Relaxed structures from a DFT study of Ti on Cu's site in Cu (Fm-3m)

They can include metastable forms and reference structures, such as a clean host or a free molecule. Learned potentials proposed many of the starting structures, and made any amorphous part.

A periodic cell (Cu215Ti), relaxed in r2SCAN:
216
Lattice="0 10.7276 10.7276 10.7276 0 10.7276 10.7276 10.7276 0" pbc="T T T"
Ti 0 0 0
Cu 1.818 1.818 0
Cu 3.592 3.592 0
Cu 5.364 5.364 0
Cu 7.136 7.136 0
Cu 8.909 8.909 0
Cu 1.818 0 1.818
Cu 0 1.818 1.818
Cu 3.586 1.795 1.795
Cu 1.795 3.586 1.795
Cu 5.367 3.578 1.79
Cu 3.578 5.367 1.79
Cu 7.15 5.361 1.79
Cu 5.361 7.15 1.79
Cu 8.932 7.142 1.795
Cu 7.142 8.932 1.795
Cu 10.728 8.909 1.818
Cu 8.909 10.728 1.818
Cu 3.592 0 3.592
Cu 1.795 1.795 3.586
Cu 5.367 1.79 3.578
Cu 0 3.592 3.592
Cu 3.58 3.58 3.58
Cu 7.152 3.576 3.576
Cu 1.79 5.367 3.578
Cu 5.364 5.364 3.577
Cu 8.938 5.361 3.578
Cu 7.148 7.148 3.58
Cu 10.728 7.136 3.592
Cu 3.576 7.152 3.576
Cu 5.361 8.938 3.578
Cu 8.932 8.932 3.586
Cu 7.136 10.728 3.592
Cu 10.728 10.728 3.568
Cu 5.364 0 5.364
Cu 3.578 1.79 5.367
Cu 7.15 1.79 5.361
Cu 1.79 3.578 5.367
Cu 5.364 3.577 5.364
Cu 8.938 3.578 5.361
Cu 0 5.364 5.364
Cu 3.577 5.364 5.364
Cu 7.15 5.364 5.364
Cu 10.728 5.364 5.364
Cu 1.79 7.15 5.361
Cu 8.938 7.15 5.367
Cu 12.517 7.15 5.367
Cu 5.364 7.15 5.364
Cu 3.578 8.938 5.361
Cu 7.15 8.938 5.367
Cu 10.728 8.94 5.363
Cu 14.305 8.938 5.367
Cu 5.364 10.728 5.364
Cu 8.94 10.728 5.363
Cu 12.515 10.728 5.363
Cu 7.15 12.517 5.367
Cu 10.728 12.515 5.363
Cu 8.938 14.305 5.367
Cu 7.136 0 7.136
Cu 5.361 1.79 7.15
Cu 8.932 1.795 7.142
Cu 7.148 3.58 7.148
Cu 10.728 3.592 7.136
Cu 1.79 5.361 7.15
Cu 8.938 5.367 7.15
Cu 12.517 5.367 7.15
Cu 0 7.136 7.136
Cu 3.58 7.148 7.148
Cu 1.795 8.932 7.142
Cu 5.367 8.938 7.15
Cu 16.088 8.938 7.15
Cu 3.592 10.728 7.136
Cu 10.728 10.728 7.15
Cu 5.367 12.517 7.15
Cu 8.938 16.088 7.15
Cu 3.576 3.576 7.152
Cu 5.364 5.364 7.15
Cu 7.152 7.152 7.152
Cu 10.728 7.153 7.153
Cu 14.303 7.152 7.152
Cu 8.94 8.94 7.153
Cu 12.515 8.94 7.153
Cu 7.153 10.728 7.153
Cu 14.303 10.728 7.153
Cu 8.94 12.515 7.153
Cu 12.515 12.515 7.153
Cu 7.152 14.303 7.152
Cu 10.728 14.303 7.153
Cu 8.909 0 8.909
Cu 7.142 1.795 8.932
Cu 10.728 1.818 8.909
Cu 5.361 3.578 8.938
Cu 8.932 3.586 8.932
Cu 3.578 5.361 8.938
Cu 7.15 5.367 8.938
Cu 10.728 5.363 8.94
Cu 14.305 5.367 8.938
Cu 1.795 7.142 8.932
Cu 5.367 7.15 8.938
Cu 16.088 7.15 8.938
Cu 8.94 7.153 8.94
Cu 12.515 7.153 8.94
Cu 0 8.909 8.909
Cu 3.586 8.932 8.932
Cu 7.153 8.94 8.94
Cu 10.728 8.94 8.94
Cu 14.303 8.94 8.94
Cu 1.818 10.728 8.909
Cu 5.363 10.728 8.94
Cu 8.94 10.728 8.94
Cu 12.515 10.728 8.94
Cu 16.093 10.728 8.94
Cu 7.153 12.515 8.94
Cu 10.728 12.515 8.94
Cu 14.303 12.515 8.94
Cu 5.367 14.305 8.938
Cu 8.94 14.303 8.94
Cu 12.515 14.303 8.94
Cu 7.15 16.088 8.938
Cu 10.728 16.093 8.94
Cu 8.909 1.818 10.728
Cu 7.136 3.592 10.728
Cu 10.728 3.568 10.728
Cu 5.364 5.364 10.728
Cu 8.94 5.363 10.728
Cu 12.515 5.363 10.728
Cu 3.592 7.136 10.728
Cu 10.728 7.15 10.728
Cu 7.153 7.153 10.728
Cu 14.303 7.153 10.728
Cu 1.818 8.909 10.728
Cu 5.363 8.94 10.728
Cu 8.94 8.94 10.728
Cu 12.515 8.94 10.728
Cu 16.093 8.94 10.728
Cu 3.568 10.728 10.728
Cu 7.15 10.728 10.728
Cu 10.728 10.728 10.728
Cu 14.306 10.728 10.728
Cu 17.887 10.728 10.728
Cu 5.363 12.515 10.728
Cu 8.94 12.515 10.728
Cu 12.515 12.515 10.728
Cu 16.093 12.515 10.728
Cu 7.153 14.303 10.728
Cu 10.728 14.306 10.728
Cu 14.303 14.303 10.728
Cu 8.94 16.093 10.728
Cu 12.515 16.093 10.728
Cu 10.728 17.887 10.728
Cu 7.15 5.367 12.517
Cu 10.728 5.363 12.515
Cu 5.367 7.15 12.517
Cu 8.94 7.153 12.515
Cu 12.515 7.153 12.515
Cu 7.153 8.94 12.515
Cu 10.728 8.94 12.515
Cu 14.303 8.94 12.515
Cu 5.363 10.728 12.515
Cu 8.94 10.728 12.515
Cu 12.515 10.728 12.515
Cu 16.093 10.728 12.515
Cu 7.153 12.515 12.515
Cu 10.728 12.515 12.515
Cu 14.303 12.515 12.515
Cu 17.869 12.523 12.523
Cu 8.94 14.303 12.515
Cu 12.515 14.303 12.515
Cu 16.088 14.305 12.517
Cu 19.66 14.313 12.523
Cu 10.728 16.093 12.515
Cu 14.305 16.088 12.517
Cu 12.523 17.869 12.523
Cu 14.313 19.66 12.523
Cu 8.938 5.367 14.305
Cu 7.152 7.152 14.303
Cu 10.728 7.153 14.303
Cu 5.367 8.938 14.305
Cu 8.94 8.94 14.303
Cu 12.515 8.94 14.303
Cu 7.153 10.728 14.303
Cu 10.728 10.728 14.306
Cu 14.303 10.728 14.303
Cu 8.94 12.515 14.303
Cu 12.515 12.515 14.303
Cu 16.088 12.517 14.305
Cu 19.66 12.523 14.313
Cu 10.728 14.303 14.303
Cu 14.303 14.303 14.303
Cu 17.875 14.307 14.307
Cu 12.517 16.088 14.305
Cu 16.091 16.091 14.305
Cu 14.307 17.875 14.307
Cu 12.523 19.66 14.313
Cu 8.938 7.15 16.088
Cu 7.15 8.938 16.088
Cu 10.728 8.94 16.093
Cu 8.94 10.728 16.093
Cu 12.515 10.728 16.093
Cu 10.728 12.515 16.093
Cu 14.305 12.517 16.088
Cu 12.517 14.305 16.088
Cu 16.091 14.305 16.091
Cu 14.305 16.091 16.091
Cu 17.878 16.091 16.091
Cu 16.091 17.878 16.091
Cu 10.728 10.728 17.887
Cu 12.523 12.523 17.869
Cu 14.307 14.307 17.875
Cu 16.091 16.091 17.878
Cu 17.875 17.875 17.875
Cu 19.66 19.66 17.869
Cu 14.313 12.523 19.66
Cu 12.523 14.313 19.66
Cu 19.66 17.869 19.66
Cu 17.869 19.66 19.66
